Relaxed crystal structures

BaCa3Te4 (P63/mmc), relaxed in r2SCAN+rVV10:
{"group": "P6_3/mmc", "cell": {"a": 4.573, "c": 30.439}, "sites": [["Ba", "2c", "1/3", "2/3", 0.25], ["Ca", "2a", 0, 0, 0], ["Ca", "4f", "2/3", "1/3", 0.1185], ["Te", "4f", "1/3", "2/3", 0.0593], ["Te", "4e", 0, 0, 0.1772]]}

BaSrCa2Te4 (P63/mmc), relaxed in r2SCAN+rVV10:
{"group": "P6_3/mmc", "cell": {"a": 4.628, "c": 30.833}, "sites": [["Ba", "2c", "1/3", "2/3", 0.25], ["Sr", "2a", 0, 0, 0], ["Ca", "4f", "2/3", "1/3", 0.1212], ["Te", "4f", "1/3", "2/3", 0.0637], ["Te", "4e", 0, 0, 0.1786]]}

Li2BaSiSe4 (I-42m), relaxed in r2SCAN+rVV10:
{"group": "I-42m", "cell": {"a": 6.922, "c": 8.293}, "sites": [["Ba", "2a", 0, 0, 0], ["Si", "2b", 0, 0, 0.5], ["Li", "4d", 0, 0.5, 0.25], ["Se", "8i", 0.1904, 0.1904, 0.3426]]}
